Relaxed structures from a DFT study of CH3C(CH)N adsorbed on Si-terminated hexagonal MoSi2(10-11)

They can include metastable forms and reference structures, such as a clean host or a free molecule. Learned potentials proposed many of the starting structures, and made any amorphous part.

A slab (C3H4Mo18NSi42), relaxed in rev-vdW-DF2 with the first 27 atoms held:
68
Lattice="10.3614 0 0 -1.1248 10.3002 0 0 0 22.5" pbc="T T F"
Si 4.466 0.665 6
Si 9.451 2.389 6.018
Si 7.545 4.098 6
Si 2.169 5.822 6.018
Si 0.262 7.532 6
Si 5.248 9.255 6.018
Si 1.502 1.751 6.596
Si 4.58 5.184 6.596
Si 7.659 8.617 6.596
Si 7.383 1.099 7.139
Mo 5.476 2.832 7.148
Si 0.1 4.532 7.139
Mo 8.555 6.265 7.148
Si 3.179 7.965 7.139
Mo 1.273 9.699 7.148
Mo 9.818 0.487 7.717
Mo 2.536 3.92 7.717
Mo 5.614 7.354 7.717
Si 3.408 1.566 8.296
Mo 8.417 3.292 8.287
Si 6.487 4.999 8.296
Mo 1.134 6.726 8.287
Si -0.796 8.433 8.296
Mo 4.213 10.159 8.287
Si 0.491 2.657 8.839
Si 3.57 6.09 8.839
Si 6.649 9.524 8.839
Si 1.394 0.36 9.392
Si 6.365 2.104 9.419
Si 4.463 3.81 9.371
Si 9.439 5.526 9.408
Si 7.548 7.242 9.353
Si 2.155 8.966 9.449
Si 8.77 1.482 10.076
Si 1.49 4.931 10.132
Si 4.551 8.345 10.075
Mo 2.336 2.544 10.475
Mo 5.396 5.994 10.491
Mo 8.53 9.419 10.484
Si 4.284 0.841 10.567
Si 7.349 4.255 10.564
Si 0.059 7.656 10.565
Mo 6.726 0.197 11.154
Mo 9.796 3.636 11.199
Mo 2.507 7.061 11.262
Mo 5.268 3.043 11.596
Mo 8.289 6.47 11.573
Mo 1.096 9.938 11.68
Si 0.294 1.298 11.805
Si 6.405 8.135 11.832
Si 3.398 4.68 11.856
Si 3.545 9.353 12.238
Si 7.661 2.434 12.25
Si 0.234 5.819 12.329
Si 8.73 0.071 12.843
Si 3.282 1.762 12.806
Si 1.508 3.416 12.838
Si 6.306 5.127 12.81
Si 4.61 6.889 12.866
Si 8.989 8.445 12.854
N 0.236 8.912 13.387
C 1.4 6.734 13.451
C 1.182 8.071 13.884
H 2.07 6.156 14.093
H 2.998 8.168 15.086
C 1.976 8.575 15.059
H 1.996 9.672 15.081
H 1.46 8.225 15.971

A slab (C3H4Mo18NSi42), relaxed in rev-vdW-DF2 with the first 27 atoms held:
68
Lattice="10.3614 0 0 -1.1248 10.3002 0 0 0 22.5" pbc="T T F"
Si 4.466 0.665 6
Si 9.451 2.389 6.018
Si 7.545 4.098 6
Si 2.169 5.822 6.018
Si 0.262 7.532 6
Si 5.248 9.255 6.018
Si 1.502 1.751 6.596
Si 4.58 5.184 6.596
Si 7.659 8.617 6.596
Si 7.383 1.099 7.139
Mo 5.476 2.832 7.148
Si 0.1 4.532 7.139
Mo 8.555 6.265 7.148
Si 3.179 7.965 7.139
Mo 1.273 9.699 7.148
Mo 9.818 0.487 7.717
Mo 2.536 3.92 7.717
Mo 5.614 7.354 7.717
Si 3.408 1.566 8.296
Mo 8.417 3.292 8.287
Si 6.487 4.999 8.296
Mo 1.134 6.726 8.287
Si -0.796 8.433 8.296
Mo 4.213 10.159 8.287
Si 0.491 2.657 8.839
Si 3.57 6.09 8.839
Si 6.649 9.524 8.839
Si 7.552 7.236 9.336
Si 1.395 0.378 9.39
Si 6.355 2.105 9.421
Si 4.483 3.797 9.354
Si 9.432 5.535 9.422
Si 2.143 8.987 9.434
Si 8.738 1.474 10.045
Si 1.458 4.912 10.143
Si 4.541 8.347 10.074
Mo 2.346 2.569 10.496
Mo 5.397 5.992 10.503
Mo 8.516 9.418 10.471
Si 4.277 0.818 10.606
Si 7.352 4.266 10.579
Si 0.079 7.675 10.656
Mo 6.703 0.177 11.142
Mo 2.511 7.056 11.094
Mo 9.773 3.589 11.179
Mo 5.289 3.04 11.609
Mo 8.298 6.493 11.56
Si 3.461 4.67 11.741
Si 6.538 8.201 11.719
Mo 1.068 9.937 11.653
Si 0.185 1.158 11.764
Si 7.677 2.381 12.227
Si 0.189 5.772 12.328
Si 3.508 9.22 12.281
Si 3.317 1.765 12.842
Si 6.395 5.165 12.812
Si 1.235 3.01 12.892
Si 4.58 6.905 12.874
Si 9.316 8.567 12.851
Si 7.565 10.264 12.875
N 3.06 5.914 13.013
C 0.917 5.77 14.039
C 2.255 5.796 14.186
H 0.268 5.604 14.905
H 3.672 4.763 15.414
C 3.007 5.643 15.468
H 3.656 6.518 15.644
H 2.322 5.528 16.317

A slab (C3H4Mo18NSi42), relaxed in rev-vdW-DF2 with the first 27 atoms held:
68
Lattice="10.3614 0 0 -1.1248 10.3002 0 0 0 22.5" pbc="T T F"
Si 4.466 0.665 6
Si 9.451 2.389 6.018
Si 7.545 4.098 6
Si 2.169 5.822 6.018
Si 0.262 7.532 6
Si 5.248 9.255 6.018
Si 1.502 1.751 6.596
Si 4.58 5.184 6.596
Si 7.659 8.617 6.596
Si 7.383 1.099 7.139
Mo 5.476 2.832 7.148
Si 0.1 4.532 7.139
Mo 8.555 6.265 7.148
Si 3.179 7.965 7.139
Mo 1.273 9.699 7.148
Mo 9.818 0.487 7.717
Mo 2.536 3.92 7.717
Mo 5.614 7.354 7.717
Si 3.408 1.566 8.296
Mo 8.417 3.292 8.287
Si 6.487 4.999 8.296
Mo 1.134 6.726 8.287
Si -0.796 8.433 8.296
Mo 4.213 10.159 8.287
Si 0.491 2.657 8.839
Si 3.57 6.09 8.839
Si 6.649 9.524 8.839
Si 7.573 7.223 9.338
Si 1.388 0.364 9.379
Si 6.361 2.113 9.41
Si 4.466 3.811 9.368
Si 9.459 5.533 9.418
Si 2.145 8.953 9.442
Si 8.767 1.481 10.061
Si 1.496 4.921 10.082
Si 4.544 8.348 10.117
Mo 2.338 2.554 10.474
Mo 5.422 6.008 10.512
Mo 8.493 9.402 10.502
Si 4.239 0.841 10.57
Si 7.357 4.268 10.556
Si 0.11 7.692 10.591
Mo 6.661 0.248 11.111
Mo 9.791 3.62 11.173
Mo 2.564 7.027 11.274
Mo 5.261 3.045 11.597
Mo 8.379 6.432 11.562
Mo 1.006 9.917 11.643
Si 6.529 8.154 11.67
Si 3.364 4.644 11.797
Si 0.274 1.261 11.869
Si 7.651 2.457 12.245
Si 3.411 9.338 12.232
Si 0.405 5.843 12.253
Si 8.647 0.196 12.707
Si 3.233 1.748 12.821
Si 1.436 3.406 12.833
Si 6.342 5.085 12.813
Si 9.296 8.513 12.873
Si 4.615 6.734 13.001
N 5.936 8.033 13.361
C 7.818 9.289 14.156
C 6.631 8.484 14.391
H 8.267 9.697 15.068
H 5.187 7.74 15.807
C 6.207 8.145 15.786
H 6.889 7.381 16.198
H 6.267 9.026 16.44

A slab (C3H4Mo18NSi42), relaxed in rev-vdW-DF2 with the first 27 atoms held:
68
Lattice="10.3614 0 0 -1.1248 10.3002 0 0 0 22.5" pbc="T T F"
Si 4.466 0.665 6
Si 9.451 2.389 6.018
Si 7.545 4.098 6
Si 2.169 5.822 6.018
Si 0.262 7.532 6
Si 5.248 9.255 6.018
Si 1.502 1.751 6.596
Si 4.58 5.184 6.596
Si 7.659 8.617 6.596
Si 7.383 1.099 7.139
Mo 5.476 2.832 7.148
Si 0.1 4.532 7.139
Mo 8.555 6.265 7.148
Si 3.179 7.965 7.139
Mo 1.273 9.699 7.148
Mo 9.818 0.487 7.717
Mo 2.536 3.92 7.717
Mo 5.614 7.354 7.717
Si 3.408 1.566 8.296
Mo 8.417 3.292 8.287
Si 6.487 4.999 8.296
Mo 1.134 6.726 8.287
Si -0.796 8.433 8.296
Mo 4.213 10.159 8.287
Si 0.491 2.657 8.839
Si 3.57 6.09 8.839
Si 6.649 9.524 8.839
Si 7.552 7.242 9.347
Si 1.395 0.381 9.391
Si 6.355 2.102 9.424
Si 4.484 3.798 9.353
Si 9.426 5.534 9.423
Si 2.154 8.997 9.439
Si 8.754 1.457 10.051
Si 1.461 4.928 10.132
Si 4.549 8.357 10.086
Mo 2.331 2.594 10.511
Mo 5.402 6 10.505
Mo 8.518 9.416 10.461
Si 4.264 0.841 10.643
Si 7.338 4.273 10.576
Si 0.071 7.692 10.644
Mo 9.757 3.558 11.121
Mo 2.499 7.102 11.088
Mo 6.712 0.193 11.155
Mo 5.271 3.049 11.603
Mo 8.305 6.496 11.573
Mo 1.058 9.943 11.648
Si 3.463 4.708 11.738
Si 6.543 8.213 11.736
Si 0.261 1.224 11.831
Si 7.668 2.401 12.206
Si 0.195 5.698 12.238
Si 3.506 9.229 12.266
Si 8.741 0.009 12.836
Si 6.4 5.166 12.838
Si 9.327 8.587 12.843
Si 3.144 1.812 12.897
Si 1.224 3.34 12.921
Si 4.698 6.907 12.926
N 3.188 5.89 13.114
C 1.101 5.098 13.857
C 2.241 5.915 14.072
H 0.378 5.029 14.682
H 2.595 7.854 14.903
C 2.409 6.819 15.245
H 3.293 6.519 15.833
H 1.523 6.809 15.888

A slab (C3H4Mo18NSi42), relaxed in rev-vdW-DF2 with the first 27 atoms held:
68
Lattice="10.3614 0 0 -1.1248 10.3002 0 0 0 22.5" pbc="T T F"
Si 4.466 0.665 6
Si 9.451 2.389 6.018
Si 7.545 4.098 6
Si 2.169 5.822 6.018
Si 0.262 7.532 6
Si 5.248 9.255 6.018
Si 1.502 1.751 6.596
Si 4.58 5.184 6.596
Si 7.659 8.617 6.596
Si 7.383 1.099 7.139
Mo 5.476 2.832 7.148
Si 0.1 4.532 7.139
Mo 8.555 6.265 7.148
Si 3.179 7.965 7.139
Mo 1.273 9.699 7.148
Mo 9.818 0.487 7.717
Mo 2.536 3.92 7.717
Mo 5.614 7.354 7.717
Si 3.408 1.566 8.296
Mo 8.417 3.292 8.287
Si 6.487 4.999 8.296
Mo 1.134 6.726 8.287
Si -0.796 8.433 8.296
Mo 4.213 10.159 8.287
Si 0.491 2.657 8.839
Si 3.57 6.09 8.839
Si 6.649 9.524 8.839
Si 1.391 0.376 9.35
Si 4.471 3.802 9.384
Si 9.445 5.537 9.421
Si 7.54 7.243 9.376
Si 2.162 8.96 9.412
Si 6.358 2.096 9.45
Si 8.754 1.479 10.075
Si 1.494 4.924 10.089
Si 4.569 8.368 10.143
Mo 2.361 2.562 10.483
Mo 5.422 5.982 10.469
Mo 8.48 9.426 10.483
Si 4.255 0.824 10.566
Si 7.352 4.272 10.576
Si 0.07 7.687 10.565
Mo 6.705 0.2 11.246
Mo 9.795 3.633 11.155
Mo 2.522 7.068 11.215
Mo 8.347 6.474 11.601
Mo 1.006 9.906 11.565
Mo 5.293 3.064 11.659
Si 0.257 1.274 11.841
Si 3.401 4.718 11.835
Si 6.487 8.128 11.879
Si 7.735 2.475 12.236
Si 0.382 5.865 12.253
Si 3.31 9.305 12.317
Si 8.812 0.017 12.846
Si 1.434 3.499 12.82
Si 6.325 5.191 12.818
Si 4.619 6.891 12.833
Si 9.39 8.565 12.805
Si 2.804 1.577 12.88
N 4.474 10.156 13.28
C 4.453 2.037 13.642
C 5.449 1.053 13.903
H 4.417 2.837 14.39
H 7.336 0.786 14.943
C 6.372 1.299 15.069
H 6.53 2.369 15.265
H 5.887 0.855 15.956
